Relaxed structures: Cmcm YSi(111) on Aem2 Bi2TeO5(100)

3 cells of YSi(111) on 2 of Bi2TeO5(100), with [1-10] along [001]; the film is strained by +0.9% and −4.7% in the plane and +1.1% along its normal. The learned potential PET-MAD placed the film on the substrate, for up to three pairs of terminations. DFT then relaxed up to 6 Å on each side of the interface, with the rest of the substrate held and the rest of the film rigid, and the same atoms of each slab alone.

The interface (32 Bi, 80 O, 30 Si, 16 Te and 30 Y atoms), relaxed in r2SCAN+rVV10:
188
Lattice="5.4944 0 0 0 16.4394 0 0 0 50.4" pbc="T T F"
O 1.599 2.393 7.417
O 1.614 5.812 7.419
O 4.346 10.613 7.417
O 4.361 14.032 7.419
Bi 0.242 4.11 8
Bi 2.99 12.329 8
Te 2.973 1.324 8.114
Te 2.977 6.899 8.112
Te 0.226 9.543 8.114
Te 0.23 15.119 8.112
O 4.063 2.601 8.955
O 4.079 5.635 8.958
O 1.316 10.82 8.955
O 1.332 13.855 8.958
O 2.122 0.672 9.646
O 2.12 7.555 9.639
O 4.869 8.892 9.646
O 4.867 15.774 9.639
O 0.898 4.103 9.938
O 3.645 12.323 9.938
Bi 2.832 4.109 10.977
Bi 0.085 12.329 10.977
Bi 0.23 1.394 11.102
Bi 0.229 6.827 11.103
Bi 2.977 9.614 11.102
Bi 2.976 15.047 11.103
O 1.771 2.643 12.154
O 1.771 5.577 12.154
O 4.518 10.863 12.154
O 4.518 13.796 12.154
O 1.351 0 12.364
O 4.098 0 12.364
O 1.351 8.22 12.364
O 4.098 8.22 12.364
O 4.518 2.643 12.573
O 4.518 5.577 12.573
O 1.771 10.863 12.573
O 1.771 13.796 12.573
Bi 2.979 1.397 13.626
Bi 2.979 6.823 13.626
Bi 0.232 9.617 13.626
Bi 0.232 15.043 13.626
Bi 0.078 4.11 13.752
Bi 2.825 12.329 13.752
O 3.633 4.11 14.773
O 0.886 12.329 14.773
O 4.872 0.735 15.095
O 4.872 7.485 15.095
O 2.125 8.954 15.095
O 2.125 15.705 15.095
O 1.323 2.611 15.775
O 1.323 5.608 15.775
O 4.07 10.831 15.775
O 4.07 13.828 15.775
Te 0.278 1.31 16.619
Te 0.278 6.91 16.619
Te 3.025 9.53 16.619
Te 3.025 15.129 16.619
Bi 2.903 4.11 16.702
Bi 0.156 12.329 16.702
O 4.426 2.386 17.367
O 4.426 5.833 17.367
O 1.679 10.606 17.367
O 1.679 14.053 17.367
O 1.679 2.386 18.882
O 1.679 5.833 18.882
O 4.426 10.606 18.882
O 4.426 14.053 18.882
Bi 0.156 4.11 19.547
Bi 2.903 12.329 19.547
Te 3.025 1.31 19.629
Te 3.025 6.91 19.629
Te 0.278 9.53 19.629
Te 0.278 15.129 19.629
O 4.07 2.611 20.473
O 4.07 5.608 20.473
O 1.323 10.831 20.473
O 1.323 13.828 20.473
O 2.125 0.735 21.154
O 2.125 7.485 21.154
O 4.872 8.954 21.154
O 4.872 15.705 21.154
O 0.886 4.11 21.476
O 3.633 12.329 21.476
Bi 2.825 4.11 22.497
Bi 0.078 12.329 22.497
Bi 0.232 1.397 22.622
Bi 0.232 6.823 22.622
Bi 2.979 9.617 22.622
Bi 2.979 15.043 22.622
O 1.771 2.643 23.675
O 1.771 5.577 23.675
O 4.518 10.863 23.675
O 4.518 13.796 23.675
O 1.351 0 23.885
O 4.098 0 23.885
O 1.351 8.22 23.885
O 4.098 8.22 23.885
O 4.441 5.576 23.966
O 1.657 10.895 23.979
O 4.499 2.652 24.111
O 1.759 13.761 24.105
Bi 0.263 14.953 25.01
Bi 2.967 1.489 25.061
Bi 2.896 6.814 25.105
Bi 0.188 9.678 25.097
Bi 5.493 4.309 25.352
Bi 2.654 12.027 25.548
O 3.541 4.58 26.244
O 2.73 9.728 26.225
O 0.644 11.951 26.269
O 0.613 6.362 26.391
O 2.353 14.156 26.959
O 1.267 0.262 27.102
O 1.201 3.051 27.41
O 4.169 2.006 27.452
Bi 5.335 13.081 27.927
Te 2.561 15.641 28.031
Te 0.258 7.284 28.059
Te 2.179 9.444 28.136
O 3.861 11.638 28.169
Bi 3.111 4.035 28.269
Te 0.266 1.826 28.479
O 1.578 6.061 28.99
O 4.418 5.998 29.14
O 1.318 15.242 29.419
O 0.68 12.055 29.577
O 5.002 3.28 29.677
Y 4.257 10.98 30.142
Y 3.042 7.26 30.371
Y 0.389 5.122 30.648
Si 0.254 8.439 30.747
Si 3.873 13.921 30.901
Si 2.149 2.688 31.017
Y 2.247 16.31 31.16
Y 1.163 13.061 31.375
Y 4.851 2.12 31.724
Si 1.575 10.065 31.83
Si 3.179 4.662 31.901
Si 5.029 15.669 31.942
Si 0.019 11.014 33.484
Si 1.738 5.519 33.586
Y 0.293 8.04 33.65
Si 3.618 0.03 33.727
Y 3.942 13.551 33.782
Y 2.099 2.596 33.856
Y 2.848 10.211 34.419
Y 4.623 4.737 34.467
Y 0.966 15.703 34.51
Si 3.091 7.289 34.582
Si 1.283 12.752 34.585
Si 4.954 1.822 34.652
Si 3.438 2.66 36.406
Si 1.607 8.14 36.406
Si 5.27 13.62 36.406
Y 1.942 5.215 36.58
Y 0.11 10.695 36.58
Y 3.773 16.175 36.58
Y 0.799 1.886 37.232
Y 4.462 7.366 37.232
Y 2.63 12.846 37.232
Si 4.795 4.438 37.402
Si 2.964 9.918 37.402
Si 1.133 15.398 37.402
Si 3.293 5.273 39.173
Si 1.461 10.753 39.173
Si 5.124 16.232 39.173
Y 3.612 2.35 39.349
Y 1.781 7.83 39.349
Y 5.444 13.31 39.349
Y 0.647 4.492 39.992
Y 4.31 9.972 39.992
Y 2.479 15.451 39.992
Si 0.961 1.571 40.168
Si 4.623 7.051 40.168
Si 2.792 12.531 40.168
Si 4.988 2.426 42.026
Si 3.157 7.906 42.026
Si 1.325 13.386 42.026
Y 3.419 4.946 42.087
Y 1.588 10.426 42.087
Y 5.251 15.906 42.087
Y 2.251 1.672 42.753
Y 0.419 7.152 42.753
Y 4.082 12.632 42.753
Si 0.717 4.277 42.969
Si 4.38 9.757 42.969
Si 2.548 15.236 42.969

The strained slab of Cmcm YSi(111) alone (30 Si and 30 Y atoms), relaxed in r2SCAN+rVV10:
60
Lattice="5.4944 0 0 0 16.4394 0 0 0 25.6" pbc="T T F"
Si 2.095 2.849 6.705
Si 0.263 8.329 6.705
Si 3.926 13.809 6.705
Y 0.54 5.423 6.918
Y 4.202 10.903 6.919
Y 2.371 16.383 6.919
Y 4.872 2.155 7.61
Si 3.298 4.693 7.647
Y 3.04 7.635 7.61
Si 1.466 10.173 7.647
Y 1.209 13.114 7.61
Si 5.129 15.652 7.647
Si 3.65 0.065 9.523
Si 1.819 5.545 9.523
Si 5.482 11.025 9.523
Y 2.138 2.622 9.684
Y 0.306 8.101 9.684
Y 3.969 13.581 9.684
Y 4.663 4.764 10.33
Y 2.831 10.244 10.329
Y 1 15.723 10.33
Si 4.989 1.847 10.514
Si 3.158 7.327 10.515
Si 1.327 12.806 10.514
Si 3.482 2.692 12.303
Si 1.651 8.172 12.303
Si 5.314 13.652 12.303
Y 1.986 5.247 12.477
Y 0.154 10.727 12.477
Y 3.817 16.206 12.477
Y 0.843 1.918 13.129
Y 4.506 7.398 13.129
Y 2.674 12.878 13.129
Si 4.84 4.47 13.299
Si 3.008 9.95 13.299
Si 1.177 15.43 13.299
Si 3.337 5.305 15.07
Si 1.505 10.784 15.07
Si 5.168 16.264 15.07
Y 3.656 2.382 15.247
Y 1.825 7.862 15.247
Y 5.488 13.342 15.247
Y 0.691 4.524 15.889
Y 4.354 10.003 15.889
Y 2.523 15.483 15.889
Si 1.005 1.603 16.065
Si 4.668 7.083 16.065
Si 2.836 12.563 16.065
Si 5.032 2.458 17.923
Si 3.201 7.938 17.923
Si 1.369 13.418 17.923
Y 3.463 4.978 17.984
Y 1.632 10.458 17.984
Y 5.295 15.938 17.984
Y 2.295 1.704 18.65
Y 0.464 7.184 18.65
Y 4.127 12.664 18.65
Si 0.761 4.309 18.866
Si 4.424 9.789 18.866
Si 2.592 15.268 18.866
